Relaxed crystal structures

LiRh(CO3)2 (R-3), relaxed in r2SCAN:
{"group": "R-3", "cell": {"a": 4.615, "c": 14.835}, "sites": [["Li", "3a", 0, 0, 0], ["Rh", "3b", 0, 0, 0.5], ["C", "6c", 0, 0, 0.2447], ["O", "18f", 0.0022, 0.2793, 0.2459]]}

KMo(CO3)2 (R-3), relaxed in r2SCAN:
{"group": "R-3", "cell": {"a": 4.952, "c": 18.184}, "sites": [["K", "3a", 0, 0, 0], ["Mo", "3b", 0, 0, 0.5], ["C", "6c", 0, 0, 0.2306], ["O", "18f", 0.0378, 0.2763, 0.2322]]}

BaNi(CO3)2 (R-3), relaxed in r2SCAN:
{"group": "R-3", "cell": {"a": 4.97, "c": 17.143}, "sites": [["Ba", "3a", 0, 0, 0], ["Ni", "3b", 0, 0, 0.5], ["C", "6c", 0, 0, 0.2348], ["O", "18f", 0.0779, 0.2887, 0.2375]]}

CuFe(CO3)2 (R-3), relaxed in r2SCAN:
{"group": "R-3", "cell": {"a": 4.657, "c": 15.042}, "sites": [["Cu", "3a", 0, 0, 0], ["Fe", "3b", 0, 0, 0.5], ["C", "6c", 0, 0, 0.2468], ["O", "18f", 0.0127, 0.2822, 0.2471]]}

FeAu(CO3)2 (P-1), relaxed in r2SCAN:
{"group": "P-1", "cell": {"a": 4.77, "b": 4.881, "c": 6.054, "alpha": 97.87, "beta": 99.65, "gamma": 118.94}, "sites": [["Fe", "1a", 0, 0, 0], ["Au", "1g", 0, 0.5, 0.5], ["C", "2i", 0.4139, 0.7343, 0.196], ["O", "2i", 0.1874, 0.4523, 0.2227], ["O", "2i", 0.3092, 0.229, 0.8169], ["O", "2i", 0.3483, 0.9561, 0.1919]]}

KRu(CO3)2 (R-3), relaxed in r2SCAN:
{"group": "R-3", "cell": {"a": 4.806, "c": 18.493}, "sites": [["K", "3a", 0, 0, 0], ["Ru", "3b", 0, 0, 0.5], ["C", "6c", 0, 0, 0.2268], ["O", "18f", 0.0231, 0.2785, 0.2286]]}

CsV(CO3)2 (R-3), relaxed in r2SCAN:
{"group": "R-3", "cell": {"a": 4.911, "c": 20.229}, "sites": [["Cs", "3a", 0, 0, 0], ["V", "3b", 0, 0, 0.5], ["C", "6c", 0, 0, 0.2214], ["O", "18f", 0.0716, 0.2894, 0.2236]]}

CaFe(CO3)2 (R-3), relaxed in r2SCAN:
{"group": "R-3", "cell": {"a": 4.839, "c": 16.109}, "sites": [["Ca", "3a", 0, 0, 0], ["Fe", "3b", 0, 0, 0.5], ["C", "6c", 0, 0, 0.2437], ["O", "18f", 0.0257, 0.2777, 0.2448]]}
